Relaxed structures from a DFT study of these cases:
- HfCl4 adsorbed on a full inhibitor layer of aniline (bound by aniline → C6H6N* + ½ H2; 3.9 per nm²) on bare Cu(100)
- the reaction HfCl4 → HfCl3* + Cl* at a full inhibitor layer of aniline (bound by aniline → C6H6N* + ½ H2; 3.9 per nm²) on bare Cu(100)
- HfCl4 adsorbed on a full inhibitor layer of aniline (bound by aniline → C6H6N* + ½ H2; 3.9 per nm²), less one molecule per cell, on bare Cu(100)
- the reaction HfCl4 → HfCl3* + Cl* at a full inhibitor layer of aniline (bound by aniline → C6H6N* + ½ H2; 3.9 per nm²), less one molecule per cell, on bare Cu(100)

They can include metastable forms and reference structures, such as a clean host or a free molecule. Learned potentials proposed many of the starting structures, and made any amorphous part.

A slab (C24Cl4Cu64H24HfN4), relaxed in r2SCAN+rVV10 with the first 32 atoms held:
121
Lattice="10.07 0 0 0 10.07 0 0 0 27.5" pbc="T T F"
Cu 1.259 1.259 6
Cu 3.776 1.259 6
Cu 6.294 1.259 6
Cu 8.811 1.259 6
Cu 1.259 3.776 6
Cu 3.776 3.776 6
Cu 6.294 3.776 6
Cu 8.811 3.776 6
Cu 1.259 6.294 6
Cu 3.776 6.294 6
Cu 6.294 6.294 6
Cu 8.811 6.294 6
Cu 1.259 8.811 6
Cu 3.776 8.811 6
Cu 6.294 8.811 6
Cu 8.811 8.811 6
Cu 0 0 7.78
Cu 2.518 0 7.78
Cu 5.035 0 7.78
Cu 7.552 0 7.78
Cu 0 2.518 7.78
Cu 2.518 2.518 7.78
Cu 5.035 2.518 7.78
Cu 7.552 2.518 7.78
Cu 0 5.035 7.78
Cu 2.518 5.035 7.78
Cu 5.035 5.035 7.78
Cu 7.552 5.035 7.78
Cu 0 7.552 7.78
Cu 2.518 7.552 7.78
Cu 5.035 7.552 7.78
Cu 7.552 7.552 7.78
Cu 1.252 1.237 9.52
Cu 8.79 1.233 9.547
Cu 1.265 3.799 9.532
Cu 3.819 1.283 9.562
Cu 6.299 1.271 9.612
Cu 3.765 3.799 9.587
Cu 6.261 3.771 9.552
Cu 8.826 3.793 9.552
Cu 1.265 6.315 9.603
Cu 3.762 6.272 9.613
Cu 6.248 6.315 9.611
Cu 8.838 6.297 9.571
Cu 1.261 8.765 9.601
Cu 3.794 8.801 9.558
Cu 6.318 8.803 9.642
Cu 8.799 8.807 9.571
Cu 2.507 0.033 11.25
Cu 0.005 2.489 11.219
Cu 2.488 2.463 11.216
Cu 7.55 5.012 11.227
Cu 0.019 0.029 11.27
Cu 5.049 0.044 11.287
Cu 7.598 2.542 11.266
Cu 7.556 0.056 11.447
Cu 2.454 4.977 11.376
Cu 5.047 5.034 11.392
Cu 10.027 4.955 11.391
Cu 7.539 7.496 11.371
Cu 0.023 7.585 11.395
Cu 2.537 7.619 11.404
Cu 5.067 2.511 11.464
Cu 5.072 7.604 11.464
N 1.202 5.237 12.93
N 8.886 7.476 12.939
N 4.733 3.836 12.953
N 3.772 7.407 12.962
H 3.672 0.027 13.083
H 1.227 6.232 13.144
H 9.827 9.957 13.129
H 3.744 3.751 13.186
H 7.38 4.144 13.215
H 3.798 6.43 13.248
H 1.107 2.568 13.29
H 8.723 6.587 13.407
C 8.757 9.849 13.392
C 8.3 8.521 13.623
H 8.531 1.866 13.88
C 8.125 0.87 14.022
C 1.105 4.551 14.145
C 3.669 8.196 14.114
C 3.596 9.593 14.055
C 1.053 3.152 14.215
C 5.449 3.943 14.153
C 6.838 4.115 14.168
C 7.246 8.333 14.537
H 6.893 7.325 14.74
C 7.061 0.665 14.88
H 3.451 1.374 15.109
C 3.478 0.294 15.199
C 6.657 9.421 15.163
H 8.623 4.31 15.334
H 1.081 6.353 15.33
H 6.572 1.503 15.359
C 0.933 2.497 15.433
H 3.704 3.761 15.408
C 4.785 3.88 15.39
C 7.545 4.196 15.358
C 1.049 5.267 15.355
C 3.634 7.601 15.386
H 0.883 1.415 15.451
H 3.72 6.521 15.468
H 5.821 9.253 15.833
C 3.497 8.373 16.531
Cl 9.999 9.049 16.49
C 3.416 9.762 16.451
C 0.888 3.216 16.623
C 5.494 3.963 16.58
C 6.878 4.115 16.576
C 0.953 4.606 16.571
H 3.32 0.294 17.347
H 4.958 3.904 17.521
H 7.43 4.174 17.505
H 0.919 5.188 17.487
H 3.466 7.882 17.497
H 0.801 2.7 17.572
Cl 6.745 7.239 17.839
Hf 8.154 9.072 17.904
Cl 7.017 0.985 18.264
Cl 9.212 8.774 19.929

A slab (C24Cl4Cu64H24HfN4), relaxed in r2SCAN+rVV10 with the first 32 atoms held:
121
Lattice="10.07 0 0 0 10.07 0 0 0 27.5" pbc="T T F"
Cu 1.259 1.259 6
Cu 3.776 1.259 6
Cu 6.294 1.259 6
Cu 8.811 1.259 6
Cu 1.259 3.776 6
Cu 3.776 3.776 6
Cu 6.294 3.776 6
Cu 8.811 3.776 6
Cu 1.259 6.294 6
Cu 3.776 6.294 6
Cu 6.294 6.294 6
Cu 8.811 6.294 6
Cu 1.259 8.811 6
Cu 3.776 8.811 6
Cu 6.294 8.811 6
Cu 8.811 8.811 6
Cu 0 0 7.78
Cu 2.518 0 7.78
Cu 5.035 0 7.78
Cu 7.552 0 7.78
Cu 0 2.518 7.78
Cu 2.518 2.518 7.78
Cu 5.035 2.518 7.78
Cu 7.552 2.518 7.78
Cu 0 5.035 7.78
Cu 2.518 5.035 7.78
Cu 5.035 5.035 7.78
Cu 7.552 5.035 7.78
Cu 0 7.552 7.78
Cu 2.518 7.552 7.78
Cu 5.035 7.552 7.78
Cu 7.552 7.552 7.78
Cu 1.244 1.243 9.527
Cu 1.267 3.792 9.548
Cu 3.784 8.812 9.543
Cu 8.812 1.214 9.577
Cu 3.828 1.309 9.56
Cu 6.3 1.279 9.604
Cu 3.78 3.808 9.594
Cu 6.278 3.769 9.558
Cu 8.849 3.779 9.567
Cu 1.263 6.309 9.593
Cu 3.757 6.279 9.606
Cu 6.248 6.3 9.596
Cu 8.821 6.273 9.554
Cu 1.241 8.775 9.591
Cu 6.292 8.798 9.62
Cu 8.787 8.817 9.576
Cu 2.522 0.063 11.199
Cu 2.504 2.487 11.233
Cu 7.573 5 11.238
Cu 5.028 0.054 11.287
Cu 0.026 2.457 11.269
Cu 7.627 2.524 11.274
Cu 10.032 7.516 11.306
Cu 0.058 0.004 11.372
Cu 7.523 0.053 11.393
Cu 10.052 4.911 11.44
Cu 2.494 4.989 11.368
Cu 5.063 5.049 11.401
Cu 7.456 7.47 11.37
Cu 5.016 7.576 11.406
Cu 2.507 7.678 11.4
Cu 5.108 2.534 11.487
N 8.745 7.643 12.817
N 1.275 5.411 12.902
H 1.245 6.43 12.932
N 4.887 3.868 13.003
N 3.719 7.517 12.967
H 3.183 0.089 13.111
H 7.572 4.164 13.156
H 3.914 3.788 13.29
H 3.764 6.564 13.323
C 8.825 8.926 13.4
H 8.798 6.897 13.508
H 0.898 8.85 13.616
H 6.698 9.23 13.566
C 7.672 9.705 13.644
C 0.013 9.471 13.721
H 1.459 2.901 13.751
C 3.804 9.771 13.927
C 4.073 8.395 13.997
C 7.041 4.3 14.107
C 7.791 0.917 14.196
C 5.652 4.117 14.152
C 1.423 4.986 14.223
C 0.109 0.664 14.298
H 6.896 1.493 14.399
C 9.041 1.432 14.518
H 1.093 1.024 14.566
C 1.506 3.629 14.559
H 4.033 1.643 14.804
C 4.242 0.583 14.908
H 9.124 2.417 14.956
H 1.465 6.99 15.025
C 4.74 7.929 15.144
C 7.774 4.592 15.248
H 8.848 4.736 15.173
H 4.954 6.869 15.236
C 1.499 5.93 15.265
C 5.034 4.216 15.41
H 3.959 4.094 15.481
C 1.618 3.234 15.886
C 4.921 0.109 16.023
H 1.684 2.181 16.134
C 5.14 8.807 16.14
C 7.147 4.681 16.487
Cl 8.52 7.896 16.502
C 5.772 4.481 16.555
C 1.619 5.526 16.585
H 5.258 0.794 16.792
C 1.668 4.174 16.91
H 5.643 8.411 17.014
Cl 1.792 9.466 17.19
H 7.723 4.898 17.378
H 1.683 6.277 17.365
H 5.256 4.547 17.507
H 1.757 3.855 17.941
Hf 9.666 9.341 17.872
Cl 8.677 1.35 18.002
Cl 9.656 8.408 19.978

A slab (C24Cu64H24N4), relaxed in r2SCAN+rVV10 with the first 32 atoms held:
116
Lattice="10.07 0 0 0 10.07 0 0 0 25" pbc="T T F"
Cu 1.259 1.259 6
Cu 3.776 1.259 6
Cu 6.294 1.259 6
Cu 8.811 1.259 6
Cu 1.259 3.776 6
Cu 3.776 3.776 6
Cu 6.294 3.776 6
Cu 8.811 3.776 6
Cu 1.259 6.294 6
Cu 3.776 6.294 6
Cu 6.294 6.294 6
Cu 8.811 6.294 6
Cu 1.259 8.811 6
Cu 3.776 8.811 6
Cu 6.294 8.811 6
Cu 8.811 8.811 6
Cu 0 0 7.78
Cu 2.518 0 7.78
Cu 5.035 0 7.78
Cu 7.552 0 7.78
Cu 0 2.518 7.78
Cu 2.518 2.518 7.78
Cu 5.035 2.518 7.78
Cu 7.552 2.518 7.78
Cu 0 5.035 7.78
Cu 2.518 5.035 7.78
Cu 5.035 5.035 7.78
Cu 7.552 5.035 7.78
Cu 0 7.552 7.78
Cu 2.518 7.552 7.78
Cu 5.035 7.552 7.78
Cu 7.552 7.552 7.78
Cu 1.252 1.237 9.52
Cu 8.79 1.235 9.546
Cu 1.263 3.798 9.532
Cu 3.819 1.283 9.562
Cu 6.3 1.272 9.61
Cu 3.764 3.797 9.586
Cu 6.261 3.772 9.552
Cu 8.825 3.795 9.553
Cu 1.263 6.315 9.605
Cu 3.762 6.269 9.613
Cu 6.249 6.314 9.613
Cu 8.838 6.299 9.574
Cu 1.26 8.765 9.601
Cu 3.795 8.801 9.557
Cu 6.321 8.801 9.641
Cu 8.8 8.808 9.572
Cu 0.004 2.49 11.22
Cu 2.486 2.461 11.214
Cu 7.548 5.013 11.231
Cu 0.021 0.034 11.269
Cu 2.507 0.032 11.252
Cu 5.052 0.041 11.28
Cu 7.598 2.543 11.265
Cu 7.557 0.059 11.444
Cu 2.451 4.971 11.378
Cu 5.044 5.029 11.392
Cu 10.024 4.957 11.39
Cu 7.541 7.498 11.377
Cu 0.023 7.594 11.402
Cu 2.538 7.612 11.397
Cu 5.07 2.508 11.466
Cu 5.074 7.602 11.464
N 1.196 5.23 12.935
N 8.883 7.486 12.944
N 4.723 3.827 12.957
N 3.772 7.412 12.961
H 3.723 0.033 13.054
H 1.229 6.227 13.141
H 9.794 9.989 13.143
H 3.732 3.745 13.177
H 7.369 4.096 13.25
H 1.07 2.564 13.322
H 3.799 6.438 13.256
H 8.728 6.594 13.407
C 8.732 9.858 13.423
C 8.293 8.524 13.644
H 8.467 1.869 13.918
C 3.581 9.609 14.024
C 8.078 0.866 14.054
C 3.633 8.212 14.099
C 1.008 3.158 14.238
C 5.418 3.985 14.161
C 6.81 4.14 14.191
C 1.075 4.557 14.153
C 7.235 8.318 14.55
H 6.894 7.303 14.739
C 7.007 0.639 14.9
H 3.396 1.404 15.047
C 3.408 0.325 15.151
C 6.621 9.391 15.17
H 1.05 6.37 15.315
H 6.501 1.471 15.374
H 3.651 3.884 15.394
C 4.733 4.001 15.388
C 7.493 4.303 15.386
H 8.573 4.403 15.374
C 1.007 5.286 15.355
C 3.533 7.632 15.374
H 0.804 1.438 15.491
C 0.866 2.52 15.463
H 3.606 6.553 15.471
H 5.813 9.204 15.865
C 3.273 9.806 16.404
C 3.345 8.418 16.503
C 0.814 3.251 16.645
C 5.419 4.168 16.583
C 6.803 4.322 16.595
C 0.891 4.641 16.578
H 3.134 0.349 17.286
H 4.862 4.176 17.513
H 7.338 4.446 17.527
H 0.845 5.233 17.485
H 3.264 7.938 17.472
H 0.705 2.748 17.597

A slab (C24Cl4Cu64H24HfN4), relaxed in r2SCAN+rVV10 with the first 32 atoms held:
121
Lattice="10.07 0 0 0 10.07 0 0 0 27.5" pbc="T T F"
Cu 1.259 1.259 6
Cu 3.776 1.259 6
Cu 6.294 1.259 6
Cu 8.811 1.259 6
Cu 1.259 3.776 6
Cu 3.776 3.776 6
Cu 6.294 3.776 6
Cu 8.811 3.776 6
Cu 1.259 6.294 6
Cu 3.776 6.294 6
Cu 6.294 6.294 6
Cu 8.811 6.294 6
Cu 1.259 8.811 6
Cu 3.776 8.811 6
Cu 6.294 8.811 6
Cu 8.811 8.811 6
Cu 0 0 7.78
Cu 2.518 0 7.78
Cu 5.035 0 7.78
Cu 7.552 0 7.78
Cu 0 2.518 7.78
Cu 2.518 2.518 7.78
Cu 5.035 2.518 7.78
Cu 7.552 2.518 7.78
Cu 0 5.035 7.78
Cu 2.518 5.035 7.78
Cu 5.035 5.035 7.78
Cu 7.552 5.035 7.78
Cu 0 7.552 7.78
Cu 2.518 7.552 7.78
Cu 5.035 7.552 7.78
Cu 7.552 7.552 7.78
Cu 1.254 1.284 9.549
Cu 6.281 3.758 9.534
Cu 8.82 6.311 9.534
Cu 6.283 1.243 9.586
Cu 3.776 1.287 9.601
Cu 8.823 1.252 9.592
Cu 1.27 3.807 9.596
Cu 3.731 3.791 9.603
Cu 8.845 3.76 9.552
Cu 1.266 6.305 9.577
Cu 3.777 6.28 9.581
Cu 6.272 6.281 9.574
Cu 1.265 8.766 9.597
Cu 3.779 8.797 9.574
Cu 6.307 8.828 9.581
Cu 8.804 8.811 9.595
Cu 7.584 2.532 11.238
Cu 7.563 5.027 11.23
Cu 5.039 2.492 11.334
Cu 10.009 5.016 11.294
Cu 5.076 7.546 11.292
Cu 7.529 7.534 11.296
Cu 0.024 10.051 11.269
Cu 2.51 10.067 11.251
Cu 2.474 2.465 11.415
Cu 10.044 2.489 11.429
Cu 5.133 5.01 11.379
Cu 2.469 5.118 11.372
Cu 10.051 7.59 11.388
Cu 5.014 10.034 11.358
Cu 7.575 10.068 11.424
Cu 2.549 7.649 11.465
N 1.262 2.906 12.947
N 4.826 3.748 12.889
H 3.894 6.038 12.866
N 2.936 6.4 12.932
H 3.841 3.608 13.106
H 1.255 3.914 13.099
Cl 9.707 6.167 13.218
H 6.977 1.609 13.376
H 7.28 4.671 13.383
H 1.015 0.29 13.454
C 6.784 0.55 13.499
H 4.624 0.772 13.487
C 5.455 0.079 13.605
H 8.844 0.059 13.823
C 7.83 9.757 13.833
C 5.584 3.521 14.044
C 6.892 3.999 14.15
C 5.196 8.876 14.093
C 1.044 2.306 14.195
C 0.9 0.924 14.337
C 2.695 6.491 14.324
H 1.943 8.493 14.297
C 7.567 8.484 14.339
H 4.175 8.563 14.258
C 6.249 8.056 14.541
H 8.389 7.835 14.617
H 3.355 4.494 14.727
C 2.239 7.665 14.932
H 4.037 2.426 15.078
C 5.062 2.788 15.124
C 7.682 3.682 15.245
C 3.06 5.432 15.165
H 5.089 6.504 15.168
C 0.9 3.098 15.346
H 8.697 4.052 15.283
H 0.983 4.175 15.256
N 6.017 6.911 15.293
C 0.541 0.372 15.559
H 0.34 9.38 15.62
C 5.848 2.487 16.226
C 7.173 2.909 16.284
C 2.266 7.801 16.315
C 3.059 5.557 16.546
C 0.612 2.533 16.577
C 0.407 1.162 16.694
H 1.974 8.742 16.763
Cl 9.25 6.425 16.921
H 5.427 1.903 17.036
H 7.795 2.655 17.133
C 2.691 6.759 17.134
Hf 6.961 6.832 17.079
H 3.359 4.71 17.152
H 0.505 3.181 17.441
H 0.13 0.718 17.642
Cl 6.712 8.963 17.961
H 2.716 6.882 18.209
Cl 5.971 5.358 18.558

A slab (C24Cl4Cu64H24HfN4), relaxed in r2SCAN+rVV10 with the first 32 atoms held:
121
Lattice="10.07 0 0 0 10.07 0 0 0 27.5" pbc="T T F"
Cu 1.259 1.259 6
Cu 3.776 1.259 6
Cu 6.294 1.259 6
Cu 8.811 1.259 6
Cu 1.259 3.776 6
Cu 3.776 3.776 6
Cu 6.294 3.776 6
Cu 8.811 3.776 6
Cu 1.259 6.294 6
Cu 3.776 6.294 6
Cu 6.294 6.294 6
Cu 8.811 6.294 6
Cu 1.259 8.811 6
Cu 3.776 8.811 6
Cu 6.294 8.811 6
Cu 8.811 8.811 6
Cu 0 0 7.78
Cu 2.518 0 7.78
Cu 5.035 0 7.78
Cu 7.552 0 7.78
Cu 0 2.518 7.78
Cu 2.518 2.518 7.78
Cu 5.035 2.518 7.78
Cu 7.552 2.518 7.78
Cu 0 5.035 7.78
Cu 2.518 5.035 7.78
Cu 5.035 5.035 7.78
Cu 7.552 5.035 7.78
Cu 0 7.552 7.78
Cu 2.518 7.552 7.78
Cu 5.035 7.552 7.78
Cu 7.552 7.552 7.78
Cu 8.805 6.303 9.504
Cu 1.254 1.28 9.554
Cu 3.784 1.296 9.616
Cu 6.265 1.251 9.6
Cu 8.823 1.255 9.591
Cu 8.829 3.741 9.557
Cu 1.269 3.794 9.584
Cu 3.745 3.793 9.61
Cu 6.284 3.768 9.569
Cu 1.272 6.306 9.553
Cu 3.789 6.275 9.585
Cu 6.274 6.269 9.589
Cu 1.274 8.783 9.582
Cu 3.785 8.809 9.577
Cu 6.303 8.818 9.586
Cu 8.799 8.811 9.569
Cu 10.048 5.011 11.226
Cu 2.51 0.016 11.254
Cu 7.568 2.503 11.268
Cu 7.564 5.021 11.273
Cu 5.07 7.534 11.292
Cu 7.539 7.567 11.315
Cu 10.067 7.574 11.304
Cu 0.007 10.026 11.277
Cu 7.57 0.005 11.368
Cu 2.479 2.518 11.392
Cu 5.032 2.486 11.404
Cu 5.113 5.009 11.432
Cu 2.458 5.136 11.378
Cu 2.557 7.642 11.421
Cu 5.032 10.028 11.396
Cu 10.033 2.424 11.458
N 1.265 2.892 12.933
N 4.779 3.757 12.955
Cl 9.021 6.091 12.972
N 2.751 6.436 12.966
H 1.087 3.887 13.071
H 3.701 6.098 13.127
H 3.787 3.719 13.187
H 7.424 3.989 13.302
H 2.258 0.468 13.539
H 4.821 0.828 13.518
H 7.308 1.004 13.581
H 0.941 8.311 13.597
C 5.427 10.021 13.742
C 6.825 0.06 13.819
C 5.509 3.448 14.114
H 3.741 8.733 14.119
C 1.425 2.334 14.212
C 6.9 3.571 14.16
C 2.184 6.676 14.23
C 4.817 8.842 14.18
C 7.586 9.093 14.344
C 1.987 1.068 14.412
C 1.241 7.691 14.44
H 8.66 9.208 14.423
C 5.571 7.819 14.737
C 6.961 7.95 14.873
H 5.087 6.922 15.109
H 0.673 4.082 15.212
H 3.356 5.163 15.223
H 3.78 2.851 15.254
C 4.858 2.957 15.259
C 1.094 3.091 15.347
C 7.619 3.184 15.282
H 8.698 3.274 15.279
H 8.657 6.952 15.298
C 2.616 5.947 15.351
N 7.682 6.999 15.597
C 2.256 0.607 15.693
C 0.753 7.959 15.713
H 2.729 9.714 15.828
H 0.08 8.795 15.865
C 5.58 2.562 16.375
C 6.967 2.66 16.394
C 1.344 2.616 16.625
C 2.109 6.207 16.614
C 1.935 1.371 16.809
C 1.175 7.218 16.809
H 5.047 2.166 17.232
H 7.534 2.337 17.258
H 1.088 3.233 17.478
H 2.454 5.616 17.454
Hf 7.406 6.465 17.51
H 2.151 1.003 17.804
H 0.807 7.446 17.802
Cl 5.237 5.782 17.935
Cl 8.993 4.939 18.243
Cl 7.736 8.458 18.651

A slab (C24Cu64H24N4), relaxed in r2SCAN+rVV10 with the first 32 atoms held:
116
Lattice="10.07 0 0 0 10.07 0 0 0 25" pbc="T T F"
Cu 1.259 1.259 6
Cu 3.776 1.259 6
Cu 6.294 1.259 6
Cu 8.811 1.259 6
Cu 1.259 3.776 6
Cu 3.776 3.776 6
Cu 6.294 3.776 6
Cu 8.811 3.776 6
Cu 1.259 6.294 6
Cu 3.776 6.294 6
Cu 6.294 6.294 6
Cu 8.811 6.294 6
Cu 1.259 8.811 6
Cu 3.776 8.811 6
Cu 6.294 8.811 6
Cu 8.811 8.811 6
Cu 0 0 7.78
Cu 2.518 0 7.78
Cu 5.035 0 7.78
Cu 7.552 0 7.78
Cu 0 2.518 7.78
Cu 2.518 2.518 7.78
Cu 5.035 2.518 7.78
Cu 7.552 2.518 7.78
Cu 0 5.035 7.78
Cu 2.518 5.035 7.78
Cu 5.035 5.035 7.78
Cu 7.552 5.035 7.78
Cu 0 7.552 7.78
Cu 2.518 7.552 7.78
Cu 5.035 7.552 7.78
Cu 7.552 7.552 7.78
Cu 1.286 6.281 9.513
Cu 8.782 6.292 9.523
Cu 1.304 8.801 9.541
Cu 8.791 8.839 9.54
Cu 1.248 1.274 9.554
Cu 3.781 1.283 9.607
Cu 6.276 1.256 9.62
Cu 8.813 1.272 9.609
Cu 1.263 3.761 9.568
Cu 3.744 3.778 9.602
Cu 6.295 3.799 9.589
Cu 8.792 3.765 9.585
Cu 3.81 6.272 9.602
Cu 6.271 6.281 9.608
Cu 3.803 8.786 9.592
Cu 6.297 8.824 9.592
Cu 10.035 5.04 11.188
Cu 0.036 7.547 11.168
Cu 2.519 10.048 11.244
Cu 7.558 2.543 11.299
Cu 2.419 5.066 11.331
Cu 7.642 7.604 11.281
Cu 0.022 10.015 11.256
Cu 5.014 0.024 11.425
Cu 7.584 0.047 11.438
Cu 2.475 2.476 11.398
Cu 5.02 2.484 11.402
Cu 5.085 4.969 11.419
Cu 2.494 7.584 11.401
Cu 5.051 7.554 11.364
Cu 10.018 2.463 11.455
Cu 7.588 5.092 11.457
N 2.674 6.29 12.911
N 1.261 2.76 12.961
N 4.773 3.719 12.971
H 3.644 6.054 13.084
N 7.756 6.317 13.085
H 1.149 3.748 13.183
H 3.777 3.703 13.185
H 1.811 0.144 13.311
H 8.736 6.401 13.335
C 7.085 7.48 13.335
H 7.442 3.71 13.362
H 0.303 7.329 13.412
C 5.654 7.434 13.423
C 7.714 8.769 13.5
C 4.9 8.614 13.571
C 5.526 9.878 13.596
C 6.942 9.933 13.635
H 5.252 6.463 13.69
H 8.786 8.823 13.655
H 3.839 8.544 13.779
H 4.954 0.685 13.883
H 7.421 0.797 13.907
C 5.462 3.354 14.138
C 1.629 0.695 14.239
C 1.308 2.058 14.172
C 6.861 3.36 14.214
C 2.039 6.339 14.151
C 0.751 6.869 14.296
H 3.664 2.898 15.241
H 3.698 5.488 15.239
C 4.749 2.931 15.275
C 2.693 5.891 15.313
C 1.065 2.729 15.382
C 7.519 2.955 15.366
H 8.603 2.962 15.386
H 0.812 3.785 15.356
C 1.736 0.041 15.458
C 0.112 6.893 15.528
H 1.992 9.058 15.48
H 9.183 7.308 15.61
C 5.412 2.525 16.423
C 6.803 2.53 16.48
C 2.062 5.939 16.547
C 1.169 2.072 16.599
C 1.51 0.724 16.65
C 0.76 6.421 16.665
H 4.83 2.19 17.274
H 7.322 2.207 17.374
H 2.591 5.58 17.423
H 0.983 2.625 17.513
H 1.597 0.21 17.599
H 0.266 6.447 17.628

A slab (C24Cl4Cu64H24HfN4), relaxed in r2SCAN+rVV10 with the first 32 atoms held:
121
Lattice="10.07 0 0 0 10.07 0 0 0 27.5" pbc="T T F"
Cu 1.259 1.259 6
Cu 3.776 1.259 6
Cu 6.294 1.259 6
Cu 8.811 1.259 6
Cu 1.259 3.776 6
Cu 3.776 3.776 6
Cu 6.294 3.776 6
Cu 8.811 3.776 6
Cu 1.259 6.294 6
Cu 3.776 6.294 6
Cu 6.294 6.294 6
Cu 8.811 6.294 6
Cu 1.259 8.811 6
Cu 3.776 8.811 6
Cu 6.294 8.811 6
Cu 8.811 8.811 6
Cu 0 0 7.78
Cu 2.518 0 7.78
Cu 5.035 0 7.78
Cu 7.552 0 7.78
Cu 0 2.518 7.78
Cu 2.518 2.518 7.78
Cu 5.035 2.518 7.78
Cu 7.552 2.518 7.78
Cu 0 5.035 7.78
Cu 2.518 5.035 7.78
Cu 5.035 5.035 7.78
Cu 7.552 5.035 7.78
Cu 0 7.552 7.78
Cu 2.518 7.552 7.78
Cu 5.035 7.552 7.78
Cu 7.552 7.552 7.78
Cu 8.803 1.239 9.523
Cu 1.236 1.25 9.537
Cu 3.798 8.793 9.55
Cu 3.806 1.289 9.551
Cu 6.287 1.28 9.584
Cu 1.243 3.784 9.561
Cu 3.758 3.811 9.585
Cu 6.264 3.766 9.566
Cu 8.831 3.779 9.57
Cu 1.286 6.308 9.576
Cu 3.781 6.276 9.631
Cu 6.258 6.312 9.619
Cu 8.823 6.3 9.575
Cu 1.275 8.799 9.593
Cu 6.32 8.774 9.63
Cu 8.792 8.801 9.589
Cu 2.536 0.05 11.242
Cu 2.488 2.479 11.219
Cu 7.564 5.01 11.21
Cu 5.049 0.034 11.256
Cu 7.538 2.53 11.291
Cu 10.064 2.5 11.286
Cu 0.015 7.568 11.27
Cu 0.057 10.031 11.337
Cu 7.524 10.065 11.332
Cu 2.454 5.007 11.367
Cu 5.077 5.013 11.423
Cu 10.026 5.017 11.411
Cu 2.537 7.65 11.418
Cu 5.071 7.591 11.449
Cu 5.008 2.506 11.456
Cu 7.578 7.551 11.499
N 1.227 5.274 12.947
Cl 8.86 1.161 12.999
N 4.749 3.808 12.995
N 3.803 7.396 12.973
H 3.932 0.007 13.142
H 1.319 2.603 13.214
H 3.757 3.831 13.222
H 1.244 6.265 13.183
H 3.791 6.413 13.239
H 7.397 3.537 13.303
N 7.795 6.988 13.366
H 8.145 6.035 13.453
H 7.058 9.496 13.869
C 1.229 4.549 14.142
C 3.791 8.163 14.136
C 3.838 9.564 14.106
C 1.288 3.149 14.161
C 6.842 3.559 14.243
C 5.453 3.74 14.202
C 7.515 7.481 14.55
Cl 0.463 8.763 14.662
C 7.095 8.848 14.738
H 3.806 1.328 15.196
C 3.752 0.247 15.263
H 1.335 1.36 15.318
C 1.309 2.442 15.351
H 8.587 3.196 15.426
C 7.516 3.373 15.441
C 4.773 3.804 15.432
H 3.697 3.952 15.437
C 1.193 5.209 15.384
H 1.161 6.292 15.402
C 3.709 7.548 15.399
H 3.71 6.464 15.458
H 8.154 5.755 15.721
C 7.717 6.746 15.775
C 6.709 9.333 15.972
H 6.417 0.302 16.061
Hf 9.134 8.753 16.518
C 3.6 9.697 16.501
C 1.306 3.109 16.572
C 5.452 3.643 16.632
C 1.246 4.499 16.575
C 3.591 8.305 16.554
C 6.825 3.411 16.651
C 7.217 7.202 16.994
C 6.758 8.521 17.134
H 3.51 0.22 17.405
Cl 9.15 0.808 17.45
H 1.343 2.556 17.501
H 1.238 5.042 17.512
H 3.494 7.797 17.509
H 7.351 3.259 17.586
H 4.891 3.684 17.56
H 7.294 6.557 17.862
H 6.418 8.905 18.085
Cl 0.198 7.565 18.169
